Relaxed structures from a DFT study of the asymmetric 83° grain boundary (1 0 -1)/(-3 3 -2) in C11b WSi2

They can include metastable forms and reference structures, such as a clean host or a free molecule. Learned potentials proposed many of the starting structures, and made any amorphous part.

A form of the boundary (176 Si and 88 W atoms), relaxed in r2SCAN:
264
Lattice="9.0565 0 0.0034 -0.0274 11.9651 -0.0107 4.3012 0.8993 33.1141" pbc="T T T"
Si 1.117 0.425 0.493
Si 5.646 0.425 0.493
Si 4.509 3.408 0.487
Si 9.037 3.408 0.487
Si 3.371 6.402 0.487
Si 7.899 6.402 0.487
Si 2.228 9.404 0.494
Si 6.756 9.404 0.494
W 3.382 1.277 1.485
W 7.91 1.277 1.485
W 2.25 4.266 1.468
W 6.778 4.266 1.468
W 1.112 7.266 1.485
W 5.64 7.266 1.485
W 4.494 10.255 1.507
W 9.022 10.255 1.507
Si 1.116 2.15 2.498
Si 5.645 2.15 2.498
Si 4.519 5.114 2.472
Si 9.047 5.114 2.472
Si 3.382 8.108 2.463
Si 7.91 8.108 2.463
Si 2.236 11.118 2.492
Si 6.764 11.118 2.492
Si 2.226 5.929 3.437
Si 6.755 5.929 3.437
Si 3.362 2.986 3.47
Si 7.89 2.986 3.47
Si 1.094 8.98 3.466
Si 5.622 8.98 3.466
Si 4.474 11.976 3.469
Si 9.003 11.976 3.469
W 1.098 3.842 4.427
W 5.627 3.842 4.427
W 4.513 6.852 4.425
W 9.041 6.852 4.425
W 2.237 0.841 4.471
W 6.765 0.841 4.471
W 3.365 9.807 4.497
W 7.893 9.807 4.497
Si 2.276 7.556 5.317
Si 6.804 7.556 5.317
Si 4.484 1.724 5.51
Si 9.013 1.724 5.51
Si 3.367 4.684 5.454
Si 7.895 4.684 5.454
Si 1.05 10.776 5.479
Si 5.578 10.776 5.479
Si 3.364 11.552 6.41
Si 7.892 11.552 6.41
Si 2.173 2.524 6.464
Si 6.701 2.524 6.464
Si 4.646 8.447 6.451
Si 9.175 8.447 6.451
Si 1.015 5.699 6.629
Si 5.543 5.699 6.629
Si 2.414 9.265 7.018
Si 6.942 9.265 7.018
W 4.466 3.439 7.345
W 8.994 3.439 7.345
W 3.315 6.504 7.361
W 7.844 6.504 7.361
W 1.034 0.424 7.536
W 5.563 0.424 7.536
Si 2.288 4.301 8.196
Si 6.816 4.301 8.196
Si 3.258 1.473 8.47
Si 7.786 1.473 8.47
W 3.237 10.894 8.787
W 7.766 10.894 8.787
Si 5.453 9.713 8.972
Si 9.981 9.713 8.972
Si 3.304 8.288 9.255
Si 7.832 8.288 9.255
W 5.548 7.049 9.565
W 10.077 7.049 9.565
Si 3.343 5.806 9.845
Si 7.871 5.806 9.845
Si 5.553 1.844 10.086
Si 10.081 1.844 10.087
Si 5.427 4.438 10.068
Si 9.955 4.438 10.068
W 3.284 3.201 10.333
W 7.813 3.201 10.333
Si 3.291 0.636 10.77
Si 7.819 0.636 10.77
W 5.523 11.339 10.925
W 10.052 11.339 10.925
Si 3.263 10.038 11.234
Si 7.791 10.038 11.234
Si 5.547 8.749 11.44
Si 10.075 8.749 11.44
W 3.279 7.49 11.773
W 7.807 7.49 11.773
Si 5.551 6.217 11.969
Si 10.08 6.217 11.969
Si 3.271 4.915 12.27
Si 7.8 4.915 12.27
W 5.552 3.652 12.504
W 10.08 3.651 12.504
Si 3.287 2.353 12.71
Si 7.816 2.353 12.71
Si 5.554 1.068 12.905
Si 10.082 1.068 12.905
W 3.265 11.747 13.222
W 7.793 11.747 13.222
Si 5.529 10.487 13.436
Si 10.057 10.487 13.436
Si 3.272 9.19 13.72
Si 7.801 9.19 13.72
W 5.539 7.916 13.962
W 10.067 7.916 13.962
Si 3.277 6.637 14.218
Si 7.805 6.637 14.218
Si 5.542 5.33 14.441
Si 10.07 5.33 14.441
W 3.281 4.06 14.719
W 7.809 4.06 14.719
Si 5.547 2.786 14.943
Si 10.076 2.786 14.942
Si 3.286 1.49 15.195
Si 7.815 1.49 15.195
W 5.526 12.188 15.432
W 10.054 12.188 15.432
Si 3.265 10.916 15.69
Si 7.793 10.916 15.69
Si 5.533 9.621 15.933
Si 10.062 9.621 15.933
W 3.272 8.343 16.187
W 7.8 8.343 16.187
Si 5.538 7.067 16.428
Si 10.066 7.067 16.428
Si 3.276 5.768 16.686
Si 7.805 5.768 16.686
W 5.543 4.491 16.926
W 10.071 4.491 16.926
Si 3.281 3.214 17.18
Si 7.809 3.214 17.18
Si 5.55 1.919 17.424
Si 10.078 1.919 17.424
W 3.288 0.647 17.681
W 7.817 0.647 17.681
Si 5.528 11.345 17.918
Si 10.056 11.345 17.918
Si 3.267 10.049 18.171
Si 7.795 10.049 18.171
W 5.533 8.775 18.394
W 10.062 8.775 18.394
Si 3.272 7.504 18.672
Si 7.801 7.504 18.672
Si 5.538 6.198 18.895
Si 10.066 6.198 18.895
W 3.276 4.918 19.151
W 7.804 4.918 19.151
Si 5.542 3.645 19.394
Si 10.07 3.645 19.394
Si 3.286 2.348 19.677
Si 7.814 2.348 19.677
W 5.55 1.088 19.891
W 10.078 1.088 19.891
Si 3.261 11.767 20.208
Si 7.789 11.767 20.208
Si 5.527 10.482 20.403
Si 10.055 10.482 20.403
W 3.262 9.183 20.609
W 7.791 9.183 20.609
Si 5.543 7.92 20.843
Si 10.071 7.92 20.843
Si 3.263 6.618 21.145
Si 7.791 6.618 21.145
W 5.535 5.345 21.34
W 10.064 5.345 21.34
Si 3.268 4.086 21.673
Si 7.796 4.086 21.673
Si 5.552 2.797 21.879
Si 10.08 2.797 21.879
W 3.291 1.496 22.188
W 7.819 1.496 22.188
Si 5.524 12.199 22.343
Si 10.052 12.199 22.343
W 5.53 9.634 22.78
W 10.058 9.634 22.78
Si 3.388 8.397 23.045
Si 7.916 8.397 23.045
Si 3.262 10.99 23.026
Si 7.79 10.991 23.027
Si 5.471 7.029 23.268
Si 10 7.029 23.268
W 3.266 5.786 23.549
W 7.794 5.786 23.549
Si 5.511 4.546 23.858
Si 10.039 4.546 23.859
Si 3.362 3.122 24.141
Si 7.89 3.122 24.141
W 5.577 1.941 24.326
W 10.106 1.941 24.326
Si 5.556 11.362 24.643
Si 10.085 11.362 24.643
Si 6.527 8.534 24.917
Si 11.055 8.534 24.917
W 7.78 12.411 25.578
W 12.308 12.411 25.578
W 5.499 6.331 25.752
W 10.027 6.331 25.752
W 4.349 9.396 25.768
W 8.877 9.396 25.769
Si 6.4 3.57 26.095
Si 10.929 3.57 26.095
Si 7.799 7.136 26.484
Si 12.328 7.136 26.484
Si 6.641 10.311 26.649
Si 11.17 10.311 26.649
Si 5.45 1.283 26.704
Si 9.978 1.283 26.704
Si 4.168 4.388 26.662
Si 8.696 4.388 26.662
Si 7.764 2.058 27.635
Si 12.293 2.058 27.635
Si 4.33 11.111 27.603
Si 8.858 11.111 27.603
Si 5.447 8.151 27.659
Si 9.976 8.151 27.659
Si 6.538 5.278 27.796
Si 11.067 5.278 27.796
W 5.449 3.028 28.617
W 9.978 3.028 28.617
W 6.578 11.994 28.642
W 11.106 11.994 28.642
W 4.301 5.983 28.688
W 8.83 5.983 28.688
W 7.716 8.993 28.687
W 12.244 8.993 28.687
Si 4.34 0.859 29.644
Si 8.868 0.859 29.644
Si 7.72 3.855 29.648
Si 12.249 3.855 29.648
Si 5.453 9.848 29.643
Si 9.981 9.848 29.643
Si 6.588 6.906 29.676
Si 11.116 6.906 29.676
Si 6.578 1.716 30.621
Si 11.107 1.716 30.621
Si 5.433 4.726 30.65
Si 9.961 4.726 30.65
Si 4.296 7.721 30.641
Si 8.824 7.721 30.641
Si 7.698 10.685 30.615
Si 12.226 10.685 30.615
W 4.321 2.58 31.607
W 8.849 2.58 31.607
W 7.702 5.569 31.629
W 12.231 5.569 31.629
W 6.564 8.569 31.645
W 11.093 8.569 31.645
W 5.433 11.558 31.628
W 9.961 11.558 31.628
Si 6.587 3.431 32.62
Si 11.115 3.431 32.62
Si 5.443 6.433 32.626
Si 9.972 6.433 32.626
Si 4.305 9.427 32.626
Si 8.834 9.427 32.626
Si 7.697 12.41 32.62
Si 12.225 12.41 32.62

A form of the boundary (160 Si and 80 W atoms), relaxed in r2SCAN:
240
Lattice="9.0565 0 0.0036 -0.0274 11.9651 0.0017 4.3948 4.2352 30.2052" pbc="T T T"
Si 1.12 0.425 0.488
Si 5.649 0.425 0.488
Si 4.513 3.41 0.488
Si 9.041 3.411 0.488
Si 3.373 6.401 0.484
Si 7.901 6.401 0.484
Si 2.222 9.403 0.498
Si 6.751 9.403 0.498
W 3.387 1.276 1.484
W 7.915 1.276 1.484
W 2.253 4.262 1.472
W 6.781 4.262 1.471
W 1.113 7.27 1.48
W 5.642 7.27 1.48
W 4.49 10.258 1.498
W 9.018 10.258 1.498
Si 1.129 2.137 2.48
Si 5.657 2.137 2.48
Si 4.519 5.132 2.487
Si 9.047 5.132 2.487
Si 3.378 8.113 2.459
Si 7.906 8.113 2.459
Si 2.232 11.114 2.488
Si 6.761 11.114 2.488
Si 2.244 5.943 3.436
Si 6.772 5.943 3.436
Si 3.372 2.975 3.459
Si 7.9 2.975 3.459
Si 1.071 8.984 3.505
Si 5.599 8.984 3.505
Si 4.492 11.97 3.475
Si 9.021 11.97 3.475
W 1.116 3.831 4.428
W 5.644 3.831 4.428
W 4.513 6.816 4.408
W 9.042 6.816 4.408
W 2.248 0.849 4.464
W 6.776 0.849 4.464
W 3.355 9.845 4.451
W 7.883 9.845 4.451
Si 2.334 7.686 5.285
Si 6.862 7.686 5.285
Si 3.369 4.666 5.431
Si 7.898 4.666 5.431
Si 4.509 1.694 5.505
Si 9.037 1.694 5.505
Si 1.096 10.719 5.494
Si 5.624 10.719 5.494
Si 1.051 5.487 6.413
Si 5.579 5.487 6.413
Si 3.344 11.554 6.415
Si 7.872 11.554 6.414
Si 2.203 2.485 6.471
Si 6.731 2.485 6.471
Si 3.688 9.152 6.892
Si 8.216 9.152 6.892
W 4.486 3.417 7.342
W 9.015 3.417 7.342
Si 5.547 7.753 7.29
Si 10.075 7.753 7.294
W 3.326 6.476 7.384
W 7.854 6.476 7.384
W 5.593 12.353 7.519
W 10.121 12.353 7.523
Si 2.312 4.272 8.204
Si 6.84 4.272 8.204
Si 3.314 1.434 8.484
Si 7.842 1.434 8.484
W 3.332 10.848 8.799
W 7.86 10.848 8.799
Si 5.603 9.752 8.872
Si 10.131 9.752 8.872
Si 3.316 8.299 9.336
Si 7.844 8.299 9.336
W 5.595 7.03 9.625
W 10.123 7.03 9.625
Si 3.377 5.778 9.869
Si 7.905 5.778 9.869
Si 5.607 1.823 10.118
Si 10.135 1.823 10.117
Si 5.479 4.425 10.106
Si 10.007 4.425 10.106
W 3.332 3.184 10.352
W 7.86 3.184 10.352
Si 3.325 12.578 10.785
Si 7.853 12.578 10.785
W 5.584 11.325 10.947
W 10.113 11.325 10.947
Si 3.321 10.025 11.254
Si 7.849 10.025 11.254
Si 5.592 8.741 11.462
Si 10.12 8.741 11.462
W 3.326 7.463 11.813
W 7.855 7.463 11.813
Si 5.597 6.192 12.052
Si 10.126 6.192 12.052
Si 3.319 4.888 12.308
Si 7.848 4.888 12.308
W 5.6 3.628 12.534
W 10.128 3.628 12.534
Si 3.336 2.33 12.736
Si 7.864 2.33 12.736
Si 5.579 13.013 12.923
Si 10.107 13.013 12.923
W 3.317 11.726 13.242
W 7.846 11.726 13.242
Si 5.582 10.467 13.457
Si 10.11 10.467 13.457
Si 3.322 9.164 13.745
Si 7.85 9.164 13.745
W 5.588 7.894 13.993
W 10.116 7.894 13.993
Si 3.326 6.611 14.259
Si 7.854 6.611 14.259
Si 5.59 5.304 14.49
Si 10.119 5.304 14.49
W 3.33 4.035 14.762
W 7.858 4.035 14.762
Si 5.597 2.764 14.985
Si 10.126 2.764 14.985
Si 3.31 13.44 15.218
Si 7.839 13.44 15.218
W 5.578 12.169 15.441
W 10.106 12.169 15.441
Si 3.317 10.901 15.713
Si 7.846 10.901 15.713
Si 5.582 9.593 15.944
Si 10.11 9.593 15.944
W 3.32 8.311 16.21
W 7.848 8.311 16.21
Si 5.586 7.04 16.458
Si 10.114 7.04 16.458
Si 3.326 5.738 16.746
Si 7.854 5.738 16.746
W 5.59 4.478 16.961
W 10.119 4.478 16.961
Si 3.329 3.191 17.28
Si 7.857 3.191 17.28
Si 5.572 13.874 17.467
Si 10.1 13.874 17.467
W 3.308 12.576 17.669
W 7.836 12.576 17.669
Si 5.588 11.316 17.895
Si 10.117 11.316 17.895
Si 3.31 10.013 18.151
Si 7.839 10.013 18.151
W 5.581 8.742 18.39
W 10.11 8.742 18.39
Si 3.316 7.464 18.741
Si 7.844 7.464 18.741
Si 5.587 6.179 18.949
Si 10.115 6.179 18.949
W 3.323 4.88 19.255
W 7.852 4.88 19.255
Si 5.583 3.626 19.418
Si 10.111 3.626 19.417
W 5.576 13.02 19.851
W 10.104 13.02 19.851
Si 3.429 11.78 20.096
Si 7.957 11.78 20.097
Si 3.301 14.382 20.086
Si 7.829 14.382 20.085
Si 5.531 10.427 20.334
Si 10.059 10.427 20.334
W 3.313 9.175 20.578
W 7.841 9.174 20.578
Si 5.592 7.905 20.867
Si 10.12 7.905 20.867
Si 3.305 6.452 21.331
Si 7.833 6.453 21.33
W 5.576 5.356 21.404
W 10.104 5.356 21.404
Si 5.594 14.77 21.719
Si 10.122 14.77 21.719
Si 6.596 11.932 21.999
Si 11.124 11.932 21.999
W 3.315 3.852 22.68
W 7.843 3.852 22.684
W 5.582 9.729 22.819
W 10.11 9.729 22.819
Si 3.361 8.451 22.909
Si 7.889 8.451 22.913
W 4.421 12.788 22.861
W 8.95 12.788 22.861
Si 5.22 7.053 23.311
Si 9.748 7.053 23.311
Si 6.705 13.72 23.732
Si 11.233 13.72 23.732
Si 5.564 4.651 23.788
Si 10.092 4.651 23.788
Si 7.857 10.718 23.79
Si 12.385 10.718 23.79
Si 7.812 5.486 24.709
Si 12.34 5.486 24.709
Si 4.399 14.51 24.698
Si 8.927 14.51 24.698
Si 5.538 11.538 24.772
Si 10.067 11.538 24.772
Si 6.574 8.518 24.918
Si 11.102 8.518 24.918
W 6.66 15.356 25.739
W 11.188 15.356 25.739
W 5.553 6.36 25.752
W 10.081 6.36 25.752
W 4.394 9.389 25.795
W 8.923 9.389 25.795
W 7.792 12.373 25.775
W 12.32 12.373 25.775
Si 4.415 4.234 26.728
Si 8.944 4.234 26.728
Si 7.837 7.221 26.698
Si 12.365 7.221 26.698
Si 5.536 13.23 26.744
Si 10.064 13.23 26.744
Si 6.664 10.262 26.766
Si 11.192 10.262 26.766
Si 6.675 5.091 27.715
Si 11.204 5.091 27.715
Si 5.53 8.092 27.744
Si 10.058 8.092 27.744
Si 4.389 11.072 27.716
Si 8.917 11.072 27.716
Si 7.779 14.068 27.723
Si 12.307 14.068 27.723
W 4.418 5.946 28.705
W 8.946 5.946 28.705
W 7.794 8.935 28.723
W 12.323 8.935 28.723
W 6.655 11.942 28.731
W 11.183 11.942 28.731
W 5.521 14.928 28.719
W 10.049 14.928 28.719
Si 6.685 6.802 29.705
Si 11.214 6.802 29.705
Si 5.535 9.804 29.719
Si 10.063 9.804 29.719
Si 4.395 12.794 29.715
Si 8.923 12.794 29.715
Si 7.787 15.779 29.714
Si 12.316 15.779 29.714

A form of the boundary (176 Si and 88 W atoms), relaxed in r2SCAN:
264
Lattice="9.0565 0 -0.008 -0.0274 11.9651 0.0039 1.0473 -2.1706 33.1771" pbc="T T T"
Si 0.542 1.919 0.495
Si 5.07 1.919 0.495
Si 3.937 4.913 0.494
Si 8.465 4.913 0.495
Si 2.804 7.902 0.485
Si 7.333 7.902 0.485
Si 1.667 10.888 0.484
Si 6.195 10.888 0.484
W 2.808 2.778 1.5
W 7.337 2.778 1.5
W 1.677 5.765 1.487
W 6.206 5.765 1.487
W 0.547 8.752 1.468
W 5.075 8.752 1.468
W 3.933 11.754 1.478
W 8.461 11.754 1.478
Si 1.697 0.633 2.46
Si 6.225 0.633 2.46
Si 0.551 3.635 2.488
Si 5.079 3.635 2.488
Si 3.948 6.626 2.481
Si 8.476 6.626 2.481
Si 2.812 9.62 2.486
Si 7.34 9.62 2.486
Si 0.536 10.43 3.437
Si 5.064 10.43 3.437
Si 3.918 1.505 3.505
Si 8.446 1.504 3.505
Si 2.81 4.492 3.476
Si 7.339 4.492 3.476
Si 1.663 7.464 3.459
Si 6.191 7.463 3.459
W 3.935 8.319 4.428
W 8.464 8.319 4.428
W 2.805 11.303 4.409
W 7.333 11.302 4.409
W 1.674 2.366 4.451
W 6.203 2.366 4.451
W 0.539 5.336 4.464
W 5.068 5.336 4.464
Si 0.652 0.208 5.285
Si 5.181 0.209 5.285
Si 1.661 9.154 5.431
Si 6.189 9.154 5.431
Si 3.943 3.241 5.494
Si 8.471 3.241 5.494
Si 2.8 6.182 5.505
Si 7.328 6.182 5.505
Si 1.663 4.077 6.416
Si 6.19 4.076 6.416
Si 3.87 9.974 6.412
Si 8.398 9.974 6.412
Si 0.493 6.972 6.47
Si 5.022 6.972 6.471
Si 2.006 1.675 6.893
Si 6.535 1.675 6.892
Si 3.864 0.275 7.289
Si 8.394 0.275 7.292
W 2.777 7.904 7.342
W 7.305 7.904 7.342
W 1.616 10.963 7.385
W 6.144 10.963 7.385
W 3.91 4.876 7.52
W 8.439 4.877 7.519
Si 0.602 8.758 8.203
Si 5.131 8.759 8.203
Si 1.605 5.92 8.482
Si 6.134 5.92 8.482
W 1.649 3.369 8.801
W 6.177 3.369 8.8
Si 3.919 2.273 8.875
Si 8.448 2.276 8.872
Si 1.632 0.823 9.336
Si 6.161 0.823 9.335
W 3.912 -0.446 9.626
W 8.441 -0.447 9.627
Si 1.666 10.266 9.867
Si 6.195 10.266 9.867
Si 3.897 6.311 10.111
Si 8.425 6.311 10.112
Si 3.769 8.908 10.107
Si 8.298 8.908 10.107
W 1.622 7.669 10.35
W 6.15 7.669 10.35
Si 1.641 5.101 10.785
Si 6.17 5.101 10.785
W 3.901 3.85 10.948
W 8.429 3.85 10.948
Si 1.637 2.552 11.257
Si 6.165 2.552 11.257
Si 3.908 1.266 11.462
Si 8.436 1.266 11.462
W 1.643 -0.011 11.814
W 6.171 -0.012 11.814
Si 3.886 10.684 12.051
Si 8.415 10.684 12.052
Si 1.609 9.377 12.3
Si 6.137 9.377 12.3
W 3.889 8.119 12.536
W 8.417 8.119 12.537
Si 1.625 6.818 12.734
Si 6.153 6.818 12.734
Si 3.895 5.533 12.924
Si 8.423 5.533 12.924
W 1.634 4.25 13.248
W 6.162 4.25 13.248
Si 3.898 2.993 13.466
Si 8.426 2.994 13.466
Si 1.639 1.692 13.747
Si 6.167 1.692 13.747
W 3.905 0.423 14.002
W 8.433 0.423 14.002
Si 1.643 -0.859 14.254
Si 6.171 -0.859 14.254
Si 3.88 9.794 14.484
Si 8.408 9.794 14.485
W 1.619 8.526 14.752
W 6.147 8.526 14.752
Si 3.885 7.251 14.975
Si 8.414 7.251 14.975
Si 1.625 5.957 15.226
Si 6.153 5.956 15.226
W 3.893 4.69 15.463
W 8.421 4.69 15.463
Si 1.632 3.42 15.719
Si 6.16 3.42 15.719
Si 3.899 2.125 15.966
Si 8.428 2.126 15.967
W 1.638 0.848 16.22
W 6.166 0.848 16.22
Si 3.904 -0.428 16.46
Si 8.432 -0.428 16.46
Si 1.644 10.222 16.713
Si 6.173 10.222 16.713
W 3.91 8.947 16.953
W 8.439 8.947 16.953
Si 1.649 7.669 17.206
Si 6.177 7.669 17.206
Si 3.916 6.375 17.454
Si 8.445 6.375 17.454
W 1.655 5.104 17.71
W 6.184 5.104 17.71
Si 3.923 3.838 17.947
Si 8.451 3.838 17.947
Si 1.663 2.543 18.197
Si 6.191 2.543 18.198
W 3.929 1.269 18.421
W 8.458 1.269 18.421
Si 1.668 0.001 18.688
Si 6.197 0.001 18.689
Si 3.905 10.653 18.919
Si 8.434 10.653 18.919
W 1.643 9.371 19.171
W 6.172 9.371 19.171
Si 3.909 8.103 19.426
Si 8.438 8.103 19.426
Si 1.65 6.801 19.707
Si 6.178 6.801 19.707
W 3.914 5.545 19.925
W 8.443 5.545 19.925
Si 1.653 4.262 20.249
Si 6.181 4.262 20.249
Si 3.923 2.976 20.439
Si 8.452 2.976 20.439
W 1.659 1.675 20.636
W 6.188 1.675 20.637
Si 3.94 0.418 20.873
Si 8.468 0.418 20.873
Si 1.662 -0.889 21.121
Si 6.19 -0.889 21.122
W 3.905 9.806 21.359
W 8.433 9.806 21.359
Si 1.64 8.528 21.711
Si 6.168 8.528 21.711
Si 3.911 7.243 21.916
Si 8.439 7.243 21.916
W 1.647 5.944 22.225
W 6.175 5.944 22.225
Si 3.907 4.694 22.388
Si 8.435 4.694 22.388
W 3.927 2.125 22.823
W 8.455 2.125 22.823
Si 1.779 0.886 23.066
Si 6.308 0.886 23.066
Si 1.652 3.484 23.061
Si 6.18 3.484 23.062
Si 3.882 -0.471 23.306
Si 8.41 -0.472 23.306
W 1.636 10.241 23.546
W 6.164 10.24 23.547
Si 3.916 8.972 23.838
Si 8.444 8.972 23.837
Si 1.629 7.518 24.301
Si 6.157 7.521 24.298
W 3.899 6.426 24.372
W 8.427 6.425 24.372
Si 3.942 3.874 24.691
Si 8.471 3.874 24.691
Si 4.946 1.036 24.97
Si 9.474 1.036 24.97
W 1.638 4.918 25.654
W 6.166 4.918 25.653
W 3.932 -1.169 25.788
W 8.461 -1.169 25.788
W 2.771 1.89 25.831
W 7.299 1.89 25.831
Si 1.683 9.519 25.881
Si 6.212 9.52 25.884
Si 3.541 8.12 26.281
Si 8.07 8.12 26.28
Si 5.055 2.822 26.702
Si 9.583 2.822 26.703
Si 1.678 -0.18 26.761
Si 6.206 -0.179 26.761
Si 3.886 5.718 26.757
Si 8.414 5.718 26.757
Si 3.887 0.641 27.742
Si 8.416 0.641 27.742
Si 2.748 3.612 27.668
Si 7.276 3.612 27.668
Si 1.605 6.554 27.679
Si 6.134 6.553 27.679
Si 4.895 9.586 27.888
Si 9.424 9.586 27.888
W 1.613 1.475 28.745
W 6.141 1.475 28.745
W 5.009 4.459 28.709
W 9.537 4.459 28.709
W 3.874 7.429 28.722
W 8.402 7.429 28.722
W 2.744 -1.508 28.764
W 7.272 -1.508 28.764
Si 5.012 -0.636 29.736
Si 9.54 -0.636 29.736
Si 3.885 2.331 29.714
Si 8.413 2.331 29.714
Si 2.738 5.303 29.697
Si 7.266 5.302 29.697
Si 1.63 8.29 29.668
Si 6.158 8.29 29.668
Si 2.737 0.174 30.687
Si 7.265 0.174 30.687
Si 1.601 3.169 30.692
Si 6.129 3.169 30.692
Si 4.997 6.159 30.685
Si 9.525 6.16 30.685
Si 3.852 9.161 30.713
Si 8.38 9.161 30.713
W 1.615 -1.96 31.695
W 6.143 -1.96 31.694
W 5.001 1.043 31.705
W 9.53 1.043 31.705
W 3.871 4.029 31.686
W 8.399 4.029 31.686
W 2.74 7.016 31.673
W 7.268 7.016 31.673
Si 3.881 -1.093 32.689
Si 8.409 -1.093 32.689
Si 2.744 1.893 32.688
Si 7.272 1.892 32.688
Si 1.612 4.881 32.678
Si 6.14 4.881 32.679
Si 5.006 7.876 32.678
Si 9.534 7.876 32.678
